Relaxed structures: amorphous SiO2/HfO2 with an oxide layer of 75% Mo and 25% Al

Each slab has the added oxide between SiO2 below and HfO2 above. Learned potentials melted, quenched and relaxed it. DFT then relaxed only its middle, for up to 12 steps.

A slab (Al2Hf24Mo6O117Si24), relaxed in r2SCAN:
173
Lattice="10.5 0 0 0 10.5 0 0 0 30" pbc="T T F"
O 6.88 1.986 5.189
O 9.453 3.037 5.178
O 0.9 5.006 5.282
O 8.8 5.603 5.403
O 7.811 8.13 5.424
O 8.746 0.333 5.561
O 3.539 5.602 5.58
O 6.226 5.941 5.682
O 4.389 0.881 5.841
Si 8.409 1.913 5.764
Si 9.922 4.499 5.798
O 1.839 7.519 5.792
O 4.967 3.49 5.887
Si 2.026 5.938 6.045
Si 7.684 6.596 6.025
Si 5.539 1.998 6.111
O 10.185 8.838 6.111
O 2.057 10.131 6.093
Si 4.941 5.082 6.198
Si 8.664 9.329 6.172
Si 1.22 8.806 6.535
Si 3.386 0.126 6.882
O 8.416 2.32 7.335
O 10.035 4.465 7.427
O 1.813 5.718 7.646
O 7.998 6.759 7.639
O 3.985 9.291 7.568
O 5.978 1.661 7.657
O 8.048 9.364 7.692
O 4.933 5.23 7.802
O 3.024 1.074 8.126
O 1.68 3.224 8.224
O 1.264 8.725 8.157
Si 0.859 4.606 8.341
O 5.887 7.891 8.351
Si 7.259 2.281 8.451
Si 7.469 8.053 8.491
Si 4.512 8.521 8.869
Si 2.784 2.364 9.029
O 6.713 3.707 9.052
Si 5.223 4.408 9.161
O 3.287 7.486 9.197
O 4.117 3.228 9.317
Si 1.883 8.267 9.555
O 7.668 1.321 9.676
O 0.62 4.867 9.915
O 7.863 8.072 10.032
O 4.889 9.329 10.233
O 2.225 1.838 10.447
O 5.133 5.449 10.408
O 0.748 7.505 10.401
O 10.139 1.239 10.563
O 2.385 9.433 10.58
Si 8.579 1.056 10.956
Si 0.943 1.777 11.406
Si 1.219 4.756 11.438
Si 3.771 9.1 11.419
O 2.817 5.02 11.479
Si 7.93 8.426 11.599
Si 4.176 5.91 11.666
O 8.168 10.082 11.661
O 3.799 7.502 11.805
O 0.783 3.292 11.982
Si 0.305 7.425 11.964
O 9.245 7.691 12.136
O 8.288 1.988 12.242
O 0.574 5.893 12.399
O 1.107 0.762 12.638
O 6.772 7.886 12.575
O 3.957 10.082 12.642
O 1.05 8.548 12.86
O 4.981 5.581 13.029
Si 0.742 9.984 13.558
Hf 8.155 0.778 13.777
Al 4.558 0.595 13.879
Hf 6.465 6.462 14.011
O 6.286 0.465 14.06
O 3.833 2.257 14.058
O 9.722 10.091 14.068
O 7.086 4.53 14.605
O 1.806 10.077 14.78
O 8.184 7.16 15.055
O 8.363 2.058 15.272
O 1.699 3.486 15.408
O 4.21 0.003 15.516
Mo 3.485 3.125 15.622
O 5.58 7.056 15.634
O 2.76 7.585 15.64
O 5.622 2.55 15.794
Mo 7.235 3.337 15.93
O 9.471 4.2 16.145
Mo 2.791 9.273 16.134
O 4.008 4.781 16.184
Mo 8.098 7.956 16.657
O 7.006 9.443 16.682
Mo 0.488 3.893 16.872
O 9.63 8.583 16.936
Hf 5.722 0.422 16.956
O 3.373 2.082 16.979
Hf 4.191 6.728 16.967
O 1.417 5.403 17.206
O 7.197 4.431 17.305
O 4.214 8.912 17.319
O 1.534 9.431 17.348
O 0.709 2.218 17.537
O 7.08 1.766 17.64
O 7.8 6.821 18.001
O 5.278 6.544 18.666
O 2.771 7.174 18.721
O 5.214 0.637 18.847
O 10.475 4.23 18.825
O 5.413 3.701 19.029
O 2.615 3.79 19.124
O 0.12 7.213 19.112
Hf 6.851 5.263 19.184
O 2.373 0.2 19.341
Al 6.434 2.207 19.283
Hf 1.624 5.548 19.347
Hf 1.67 2.034 19.401
Hf 1.659 8.812 19.355
O 7.805 3.35 19.797
O 8.357 8.499 20.255
O 8.49 5.791 20.438
Hf 4.455 7.267 20.493
Hf 4.239 0.169 20.565
Hf 4.168 3.791 20.577
Hf 9.539 3.853 20.563
Mo 9.537 7.375 20.598
O 3.163 5.616 20.741
O 3.128 8.819 20.686
O 3.184 2.013 20.808
O 0.299 2.24 20.798
O 5.561 8.973 20.949
O 5.735 1.918 20.954
O 0.425 5.472 21.023
O 5.755 5.519 20.967
O 0.438 8.76 20.981
O 4.499 0.248 22.636
O 9.748 0.246 22.632
O 4.498 3.746 22.636
O 9.747 3.741 22.628
O 4.498 7.246 22.635
O 9.746 7.245 22.628
O 1.779 0.245 22.827
O 7.028 0.25 22.83
O 1.778 3.747 22.823
O 7.027 3.748 22.83
O 1.777 7.245 22.828
O 7.027 7.249 22.835
Hf 0.663 1.995 23.109
Hf 5.913 1.999 23.119
Hf 0.665 5.494 23.11
Hf 5.915 5.498 23.12
Hf 0.665 8.995 23.112
Hf 5.916 9 23.118
Hf 3.251 0.245 24.219
Hf 8.502 0.248 24.219
Hf 3.249 3.745 24.219
Hf 8.503 3.746 24.217
Hf 3.251 7.245 24.22
Hf 8.505 7.246 24.22
O 2.106 1.998 24.635
O 4.548 1.996 24.596
O 7.357 1.999 24.644
O 9.801 1.996 24.588
O 2.106 5.495 24.64
O 4.549 5.497 24.595
O 7.359 5.497 24.646
O 9.801 5.494 24.585
O 2.107 8.996 24.642
O 4.549 8.995 24.591
O 7.359 9.002 24.645
O 9.801 8.991 24.588

A slab (Al2Hf24Mo6O117Si24), relaxed in r2SCAN:
173
Lattice="10.5 0 0 0 10.5 0 0 0 31" pbc="T T F"
O 8.882 0.385 5.375
O 0.942 1.291 5.469
O 3.593 0.827 5.602
O 0.524 9.231 5.598
O 6.196 0.616 5.688
O 0.556 6.672 5.83
Si 10.387 0.167 5.955
O 2.601 3.229 6.11
Si 7.65 1.052 6.221
Si 2.325 1.642 6.211
O 7.774 2.646 6.168
O 9.667 4.363 6.326
O 2.803 8.039 6.334
O 5.389 7.23 6.517
Si 1.197 8.036 6.45
Si 4.857 0.524 6.586
O 7.023 5.058 6.591
Si 8.195 3.984 6.947
O 4.294 5.002 6.922
Si 0.125 5.529 6.896
Si 5.708 5.776 7.179
Si 4.173 8.086 7.195
Si 2.924 4.26 7.326
O 4.696 9.592 7.287
O 10.269 0.291 7.565
O 1.544 5.079 7.556
O 7.701 0.554 7.773
O 2.305 1.253 7.814
O 4.858 1.587 7.844
O 9.619 6.216 7.99
O 0.794 8.129 8.048
O 8.339 3.732 8.544
O 8.791 8.791 8.47
Si 8.999 10.402 8.476
Si 3.509 1.893 8.721
O 3.242 3.494 8.731
O 3.883 7.493 8.688
Si 9.894 7.629 8.726
O 5.988 5.991 8.767
Si 4.786 6.57 9.706
O 9.396 0.261 9.966
O 3.357 1.401 10.235
Si 8.492 4.002 10.158
O 10.174 7.556 10.293
O 3.945 5.424 10.466
O 9.593 5.095 10.607
O 8.948 2.623 10.787
O 5.507 7.448 10.868
O 7.113 4.277 11.004
Si 9.723 1.292 11.132
O 0.788 1.649 11.145
O 7.355 9.414 11.169
Si 9.919 6.462 11.441
Si 2.356 1.844 11.457
O 2.671 3.406 11.797
Si 3.686 4.678 11.905
O 4.561 9.743 11.858
Mo 6.085 8.757 12.026
O 8.683 6.897 12.332
O 0.745 6.383 12.359
O 9.039 0.696 12.486
Si 6.647 3.862 12.513
O 5.059 4.074 12.513
O 2.621 0.744 12.598
O 2.425 8.46 12.64
O 3.186 5.857 12.89
Si 3.271 9.816 12.927
O 7.046 2.369 13.003
Si 2.02 6.959 13.163
Si 7.762 0.989 13.451
O 6.409 7.708 13.481
O 7.325 4.845 13.649
O 6.554 10.368 13.563
Al 7.735 6.581 13.694
O 9.763 3.533 14.129
O 10.396 9.098 14.396
O 3.883 9.873 14.383
O 0.812 1.099 14.665
O 1.799 7.033 14.748
O 8.465 0.894 14.934
Al 5.399 10.358 14.998
Mo 10.148 0.04 15.245
O 8.548 6.305 15.233
Mo 8.787 4.322 15.253
O 5.707 1.19 16.027
O 4.317 3.913 15.955
O 5.767 8.955 16.049
O 7.635 3.238 16.059
O 8.47 8.859 16.327
Si 1.882 7.055 16.354
O 9.834 4.755 16.62
O 2.368 5.515 16.773
O 0.432 7.338 16.985
O 2.972 8.054 16.978
O 0.023 0.019 17.104
O 0.696 2.636 17.085
Hf 9.167 6.628 17.291
O 6.981 6.83 17.285
Mo 7.02 8.695 17.259
Hf 6.769 1.961 17.427
Mo 3.773 4.548 17.414
O 5.617 3.431 18.081
O 6.741 10.315 18.142
Mo 0.179 1.529 18.224
O 4.695 5.959 18.239
O 8.706 1.717 18.332
O 3.141 3.396 18.7
Hf 3.663 7.805 18.827
O 8.528 8.038 18.769
O 8.548 5.343 18.9
O 1.705 1.154 19.12
O 2.173 6.59 19.248
O 5.748 8.238 19.16
O 3.65 9.869 19.263
Hf 6.778 6.327 19.391
O 6.381 1.601 19.753
O 10.415 2.865 19.822
Hf 5.519 10.234 19.923
Hf 5.018 3.263 20.011
O 10.012 10.46 20.002
Hf 8.535 1.284 20.424
O 6.159 4.816 20.406
Hf 9.49 4.637 20.637
O 10.106 6.617 20.586
Hf 9.278 8.5 20.624
Hf 1.96 2.973 20.747
O 3.836 1.537 20.771
Hf 1.964 10.282 20.766
O 3.567 4.444 20.925
O 3.381 8.099 20.949
O 7.562 10.002 20.911
Hf 1.606 6.696 21.074
O 7.583 7.048 21.067
O 8.102 3.135 21.154
O 0.842 8.642 21.155
O 0.946 4.654 21.295
O 1.292 1.36 21.663
O 5.317 10.055 22.014
O 5.401 3.031 22.174
O 5.277 6.578 22.32
O 8.718 1.188 22.619
O 8.808 4.977 22.627
O 8.826 8.477 22.671
O 2.931 10.084 22.74
Hf 4.325 1.348 22.813
O 2.925 3.028 22.824
Hf 4.364 4.827 22.781
O 2.82 6.499 22.8
Hf 4.318 8.275 22.77
Hf 7.263 6.581 23.05
Hf 7.264 3.078 23.05
Hf 7.263 10.079 23.053
O 6.373 1.328 23.675
O 0.349 3.069 23.706
O 6.375 4.829 23.668
O 0.348 6.574 23.709
O 6.373 8.329 23.677
O 0.347 10.072 23.718
Hf 9.785 1.327 24.423
Hf 9.787 4.827 24.41
Hf 9.785 8.327 24.418
O 3.426 1.325 24.596
Hf 2.099 3.074 24.643
O 3.428 4.829 24.595
Hf 2.1 6.575 24.645
O 3.43 8.327 24.606
Hf 2.1 10.072 24.648
O 8.571 3.076 24.769
O 8.569 6.571 24.765
O 8.569 10.073 24.776
O 1.06 1.327 25.492
O 1.06 4.822 25.483
O 1.059 8.321 25.49

A slab (Al2Hf24Mo6O117Si24), relaxed in r2SCAN:
173
Lattice="10.5 0 0 0 10.5 0 0 0 30" pbc="T T F"
O 8.595 2.858 5.072
O 0.786 3.398 5.248
O 10.207 0.818 5.336
O 5.875 2.416 5.393
O 2.65 5.409 5.41
O 3.262 2.797 5.547
O 3.583 8.041 5.62
O 1.741 9.798 5.612
Si 10.053 2.413 5.674
O 4.184 0.282 5.832
Si 7.246 3.088 5.973
Si 2.167 3.931 5.951
O 9.866 8.601 6.03
Si 4.482 1.883 6.077
Si 0.245 10.005 6.146
O 5.073 6.066 6.184
Si 3.532 6.531 6.224
O 7.477 7.368 6.222
Si 3.209 9.513 6.208
O 7.181 4.684 6.256
Si 6.567 6.095 6.759
Si 8.673 8.107 7.054
O 10.048 2.59 7.284
O 7.49 2.323 7.382
O 2.063 4.099 7.586
O 4.572 2.184 7.667
O 2.935 6.519 7.745
O 0.291 10.341 7.737
O 3.147 9.309 7.81
O 8.343 9.506 7.849
Si 8.811 2.454 8.304
O 8.938 7.068 8.323
O 6.499 6.269 8.38
Si 2.335 5.307 8.657
Si 9.527 10.202 8.746
O 8.831 3.808 9.141
O 9.015 1.156 9.234
Si 4.675 1.741 9.203
O 4.819 0.125 9.286
Si 3.582 9.573 9.345
Si 7.668 6.802 9.366
O 1.008 5.735 9.46
O 3.455 4.869 9.742
O 3.289 2.135 10.003
O 5.96 2.322 9.998
O 7.215 8.214 10.024
O 9.938 9.334 10.026
O 4.036 8.24 10.102
O 2.47 10.266 10.348
O 7.93 5.706 10.542
Si 8.684 4.259 10.675
Si 2.623 1.181 11.139
Si 0.674 5.739 11.054
O 7.204 0.272 11.171
Si 6.842 1.858 11.299
Si 3.568 5.119 11.342
O 8.012 2.989 11.431
O 10.112 4.556 11.377
O 10.494 7.147 11.41
Si 7.133 9.145 11.369
Si 9.961 8.649 11.486
O 4.619 6.301 11.627
Si 4.404 7.907 11.667
O 1.172 1.517 11.855
O 2.058 5.491 11.858
O 4.069 3.804 12.108
O 5.758 8.715 12.089
O 8.497 8.748 12.174
O 0.508 9.488 12.384
O 3.568 1.265 12.489
O 3.22 8.302 12.646
O 6.009 2.061 12.668
Si 4.503 2.524 12.98
Mo 0.736 0.512 13.427
O 9.636 0.667 13.926
Al 2.326 8.312 14.089
O 5.171 5.74 14.184
O 0.905 7.38 14.457
O 1.794 9.998 14.478
O 4.453 2.97 14.551
O 1.159 1.971 14.876
Mo 5.052 4.583 15.39
O 6.618 8.446 15.401
O 3.367 7.806 15.453
O 6.71 4.515 16.141
Hf 0.127 7.149 16.164
O 9.725 5.457 16.255
O 9.161 8.508 16.365
Mo 0.452 1.868 16.511
O 3.871 5.202 16.492
O 9.374 2.672 16.552
Mo 7.42 8.289 16.872
O 0.548 0.209 17.212
Mo 3.654 7.633 17.205
Hf 8.416 4.459 17.326
O 5.44 7.203 17.376
O 1.65 7.171 17.501
O 1.429 2.832 17.582
O 7.75 6.642 17.748
O 3.633 9.245 17.694
O 7.033 2.661 17.885
O 6.996 9.605 18.018
O 4.646 2.014 19.009
O 9.788 4.332 18.981
O 3.597 6.826 19.073
O 7.313 4.695 19.164
O 10.22 8.25 19.163
O 9.911 1.351 19.322
O 4.956 4.547 19.257
Hf 6.041 6.35 19.25
Hf 0.689 10.157 19.306
Mo 6.212 2.944 19.379
O 1.836 4.871 19.501
Hf 1.364 6.848 19.636
O 2.02 1.096 19.718
Hf 0.963 3.027 19.686
O 5.66 8.298 19.74
Al 6.324 9.909 19.775
O 6.759 1.126 19.924
O 2.135 8.839 19.993
O 7.765 6.633 20.574
Hf 3.746 1.497 20.745
Hf 8.814 4.77 20.692
Hf 8.646 1.191 20.829
O 7.669 3.054 20.835
Hf 3.539 4.856 20.768
Hf 3.896 8.15 20.77
Hf 9.035 8.147 20.803
O 7.79 9.718 20.784
O 2.49 3.097 21.077
O 10.316 6.445 21.137
O 4.769 10.149 21.057
O 5.077 6.363 21.218
O 10.281 10.038 21.191
O 5.035 3.03 21.288
O 10.198 3.103 21.27
O 2.523 6.6 21.29
O 3.874 1.269 22.883
O 9.125 1.275 22.877
O 3.871 4.773 22.881
O 9.119 4.774 22.878
O 3.873 8.273 22.884
O 9.122 8.266 22.881
O 1.15 1.268 23.079
O 6.402 1.269 23.07
O 1.148 4.769 23.084
O 6.398 4.769 23.071
O 1.15 8.263 23.082
O 6.4 8.27 23.072
Hf 0.036 3.018 23.365
Hf 5.284 3.018 23.362
Hf 0.034 6.516 23.371
Hf 5.284 6.519 23.361
Hf 0.037 10.016 23.364
Hf 5.284 10.019 23.365
Hf 2.621 1.266 24.469
Hf 7.871 1.269 24.461
Hf 2.622 4.767 24.47
Hf 7.868 4.768 24.462
Hf 2.622 8.265 24.471
Hf 7.869 8.268 24.463
O 3.914 3.018 24.835
O 9.162 3.021 24.834
O 3.917 6.519 24.838
O 9.163 6.518 24.842
O 3.915 10.021 24.841
O 9.163 10.022 24.831
O 1.473 3.017 24.895
O 6.721 3.019 24.888
O 1.475 6.516 24.902
O 6.722 6.519 24.887
O 1.473 10.015 24.894
O 6.723 10.019 24.889

A slab (Al2Hf24Mo6O117Si24), relaxed in r2SCAN:
173
Lattice="10.5 0 0 0 10.5 0 0 0 30" pbc="T T F"
O 8.186 3.61 5.15
O 2.804 2.815 5.168
O 5.684 2.677 5.316
O 4.209 0.537 5.379
O 9.304 6.249 5.406
O 7.726 0.898 5.534
O 0.268 4.088 5.489
O 0.856 7.983 5.591
Si 4.201 2.12 5.741
Si 7.235 2.443 5.824
Si 9.264 4.665 5.823
O 8.827 8.846 5.832
O 6.186 9.282 5.812
O 3.549 8.567 5.899
Si 1.425 3.113 6.06
Si 9.853 7.605 6.142
Si 4.667 9.713 6.2
Si 7.643 9.903 6.225
O 0.707 1.694 6.454
Si 2.077 8.446 6.574
O 1.689 9.894 7.179
O 4.124 2.274 7.347
O 7.365 2.613 7.446
O 1.978 3.761 7.445
O 8.797 4.752 7.377
Si 0.971 0.713 7.737
O 2.145 7.383 7.807
O 10.065 7.369 7.769
O 4.688 10.034 7.788
O 7.71 10.076 7.836
Si 2.926 2.761 8.314
Si 7.881 3.848 8.364
O 10.11 0.345 8.499
O 1.993 1.491 8.744
Si 0.854 7.152 8.772
O 6.634 4.602 9.031
Si 8.494 0.243 9.067
Si 5.573 0.031 9.18
O 6.98 0.955 9.462
O 8.831 3.224 9.529
O 3.535 3.574 9.527
O 0.902 5.708 9.518
O 0.782 8.243 9.985
O 5.86 9.148 9.966
O 4.529 0.856 10.126
O 6.158 6.691 10.427
O 8.805 9.981 10.432
Si 6.429 5.137 10.554
Si 8.926 3.651 11.1
Si 3.699 3.866 11.096
Si 1.004 5.288 11.099
Si 6.049 8.102 11.162
O 5.169 4.488 11.306
O 10.427 4.13 11.409
O 7.812 4.813 11.353
O 2.492 4.836 11.519
Si 0.819 8.134 11.617
Si 4.584 1.212 11.718
O 3.64 2.504 11.949
O 7.452 8.317 11.948
Si 8.623 9.429 11.932
O 8.605 2.389 12.021
O 0.653 6.571 12.002
O 6.094 1.526 12.199
O 4.806 8.104 12.194
O 2.215 8.698 12.152
O 10.076 8.872 12.334
O 3.988 0.047 12.636
Si 7.542 1.543 12.899
Si 3.625 8.993 12.874
O 8.172 0.056 12.989
O 7.446 2.13 14.378
O 1.125 4.464 14.373
O 3.518 8.726 14.444
O 5.431 4.439 14.589
O 0.211 9.821 15.213
O 9.822 6.247 15.356
O 3.879 6.264 15.619
Mo 0.209 4.729 15.747
O 9.673 3.24 15.816
Al 8.075 2.498 15.891
O 5.407 10.103 15.874
Al 3.814 9.244 16.029
Mo 5.821 4.896 16.15
O 6.906 6.34 16.25
O 7.764 8.823 16.428
O 1.85 7.72 16.614
O 6.978 3.651 16.687
O 2.497 10.236 16.695
Mo 0.713 9.882 16.802
O 7.764 1.061 16.924
O 1.674 5.055 16.959
Mo 2.948 6.461 17.038
Hf 8.729 6.934 16.998
Mo 6.748 10.103 17.013
O 10.443 0.891 17.407
O 4.249 8.152 17.406
O 4.546 4.834 17.529
O 10.109 8.428 17.505
O 9.537 5.196 17.622
O 5.138 1.189 17.873
O 6.376 9.532 18.708
O 3.258 6.491 19.105
O 8.433 7.071 19.063
O 0.789 3.051 19.195
O 0.997 9.903 19.18
O 3.49 2.916 19.272
O 8.772 2.946 19.291
O 5.847 6.534 19.303
Hf 10.093 1.31 19.45
O 5.913 3.119 19.421
O 0.532 6.547 19.435
Hf 4.737 8.238 19.416
O 8.885 10.104 19.387
Mo 4.697 1.514 19.484
Hf 10.091 4.662 19.477
O 3.872 10.216 19.515
Hf 4.812 4.819 19.626
Hf 10.108 8.367 19.645
O 6.158 1.112 20.652
Hf 2.079 3.019 20.813
Hf 7.443 3.085 20.776
Hf 2.018 6.541 20.824
Hf 7.332 6.642 20.754
Hf 2.226 10.045 20.795
Hf 7.474 10.01 20.79
O 0.976 1.248 20.969
O 6.215 8.406 20.95
O 1.008 4.741 21.079
O 6.294 4.861 21.072
O 8.771 4.873 21.084
O 3.515 8.211 21.123
O 3.518 4.818 21.198
O 1.018 8.35 21.16
O 8.697 1.328 21.264
O 3.509 1.39 21.267
O 8.77 8.3 21.28
O 2.372 3.061 22.902
O 7.623 3.068 22.906
O 2.378 6.566 22.901
O 7.626 6.565 22.907
O 2.376 10.072 22.906
O 7.627 10.065 22.906
O 4.901 3.064 23.099
O 10.151 3.066 23.102
O 4.904 6.566 23.103
O 10.154 6.564 23.096
O 4.905 10.066 23.097
O 10.153 10.065 23.104
Hf 3.787 1.314 23.39
Hf 9.039 1.315 23.39
Hf 3.79 4.815 23.386
Hf 9.037 4.815 23.39
Hf 3.791 8.317 23.387
Hf 9.039 8.314 23.39
Hf 1.125 3.064 24.489
Hf 6.372 3.064 24.49
Hf 1.125 6.563 24.485
Hf 6.376 6.564 24.493
Hf 1.125 10.065 24.491
Hf 6.374 10.065 24.49
O 2.418 1.317 24.865
O 5.225 1.314 24.916
O 7.666 1.317 24.861
O 10.476 1.316 24.917
O 2.42 4.814 24.856
O 5.227 4.815 24.914
O 7.669 4.817 24.865
O 10.478 4.818 24.915
O 2.419 8.317 24.857
O 5.228 8.319 24.918
O 7.67 8.315 24.863
O 10.478 8.312 24.916

A slab (Al2Hf24Mo6O117Si24), relaxed in r2SCAN:
173
Lattice="10.5 0 0 0 10.5 0 0 0 30" pbc="T T F"
O 7.322 1.73 5.133
O 6.641 9.567 5.212
O 9.236 10.458 5.241
O 7.495 7.1 5.399
O 0.609 8.67 5.357
O 7.77 4.581 5.45
O 1.306 0.767 5.601
Si 7.697 0.242 5.685
O 10.034 6.24 5.664
O 4.83 7.526 5.8
O 2.22 6.694 5.858
Si 6.352 8.117 5.944
Si 0.179 10.134 5.896
Si 7.357 3.101 6.039
Si 8.454 5.959 6.041
O 3.028 2.708 6.071
O 4.219 4.967 6.161
Si 0.727 7.261 6.158
Si 3.73 6.478 6.425
O 5.844 3.1 6.656
Si 1.938 1.7 6.773
Si 4.263 3.494 6.827
O 8.655 2.882 6.968
O 7.672 0.173 7.319
O 6.643 8.289 7.527
O 0.143 10.117 7.526
O 0.671 2.4 7.574
O 8.443 6.073 7.674
O 0.541 7.594 7.759
O 2.887 0.908 7.86
O 3.634 6.554 8.022
Si 9.725 2.888 8.155
Si 7.491 9.409 8.328
O 3.903 3.24 8.42
Si 0.024 8.908 8.607
O 10.012 4.357 8.79
O 8.918 8.901 8.884
Si 9.079 5.618 9.064
Si 3.443 1.858 9.177
O 9.03 1.905 9.297
O 6.482 9.599 9.527
Si 3.546 6.681 9.647
O 4.545 0.89 9.842
O 2.005 6.262 9.942
O 7.881 5.141 10.036
O 9.909 6.652 9.954
O 0.834 8.764 10.006
O 4.643 5.67 10.269
O 2.481 2.46 10.391
Si 5.752 0.056 10.548
Si 0.822 7.195 10.518
O 3.693 8.09 10.486
Si 9.197 2.048 10.899
O 10.488 3.006 10.938
O 6.92 0.996 11.102
O 5.369 3.269 11.075
Si 5.141 4.782 11.51
Si 1.456 2.923 11.579
Si 8.023 4.784 11.594
O 8.088 3.098 11.687
O 9.558 0.787 11.837
O 5.229 9.696 11.799
Al 6.455 2.341 12.014
Si 4.116 8.549 12.034
O 0.817 6.981 12.123
O 6.605 5.214 12.217
O 9.333 5.269 12.339
O 1.435 4.393 12.351
O 1.409 1.744 12.697
O 4.128 4.744 12.769
Si 0.378 5.563 12.777
O 4.656 7.231 12.78
O 3.041 9.302 12.993
Si 0.049 0.897 13.15
O 0.647 9.966 13.62
O 6.078 2.064 13.674
Mo 4.4 5.914 14.226
O 9.791 1.641 14.344
O 0.181 5.814 14.378
Mo 2.286 10.034 14.624
O 2.854 5.84 14.853
O 4.007 0.532 14.999
Mo 5.681 1.231 15.223
O 5.459 4.919 15.259
O 4.973 7.536 15.263
O 6.729 10.443 15.428
O 2.286 8.68 15.588
O 1.461 0.756 15.712
O 8.392 4.395 15.726
Al 0.025 1.788 15.929
Mo 10.057 4.905 15.865
O 0.626 3.513 15.953
O 6.131 2.471 16.453
Mo 5.119 7.343 17.045
O 6.705 6.423 17.095
Hf 6.637 4.367 17.167
O 9.512 1.875 17.288
O 10.112 5.839 17.311
O 3.948 6.093 17.415
O 4.648 8.996 17.524
O 3.927 2.207 17.815
O 8.03 4.142 18.611
O 5.529 4.352 18.87
O 0.034 0.27 19.232
O 2.768 0.345 19.187
O 8.027 0.273 19.17
Hf 9.342 2.014 19.224
O 5.347 7.346 19.246
O 8.092 7.444 19.223
O 0.014 3.874 19.295
O 2.843 7.43 19.311
O 0.051 7.47 19.29
O 5.198 0.451 19.395
Hf 9.352 5.716 19.446
Mo 3.825 1.905 19.466
O 3.04 3.789 19.479
Hf 3.918 5.666 19.575
Hf 3.992 9.121 19.589
Hf 9.209 9.128 19.64
O 7.73 2.288 20.624
Hf 6.61 3.972 20.603
Hf 6.705 0.451 20.7
Hf 6.701 7.386 20.741
Hf 1.311 0.343 20.769
Hf 1.373 3.843 20.763
Hf 1.399 7.409 20.763
O 2.481 2.032 20.937
O 7.799 5.574 20.858
O 5.155 2.355 20.975
O 2.443 5.634 20.997
O 2.504 9.173 21.041
O 7.764 9.162 21.073
O 10.469 2.073 21.154
O 5.219 5.613 21.177
O 10.457 5.66 21.174
O 5.257 9.087 21.171
O 10.457 9.15 21.245
O 6.355 0.393 22.845
O 6.353 3.896 22.846
O 6.354 7.392 22.843
O 1.106 0.393 22.856
O 1.105 3.891 22.852
O 1.107 7.397 22.851
O 3.827 0.397 23.038
O 9.08 0.394 23.046
O 3.824 3.894 23.037
O 9.079 3.895 23.045
O 3.828 7.394 23.045
O 9.077 7.397 23.04
Hf 4.944 2.146 23.325
Hf 10.195 2.145 23.337
Hf 4.941 5.643 23.327
Hf 10.191 5.647 23.331
Hf 4.944 9.146 23.325
Hf 10.196 9.144 23.336
Hf 2.362 0.393 24.437
Hf 7.608 0.393 24.431
Hf 2.357 3.892 24.435
Hf 7.605 3.894 24.432
Hf 2.357 7.394 24.436
Hf 7.605 7.394 24.43
O 1.063 2.145 24.813
O 6.311 2.147 24.799
O 1.06 5.648 24.803
O 6.307 5.645 24.802
O 1.066 9.143 24.811
O 6.312 9.145 24.799
O 3.507 2.144 24.854
O 8.752 2.144 24.858
O 3.502 5.64 24.856
O 8.75 5.647 24.855
O 3.508 9.147 24.855
O 8.754 9.142 24.858
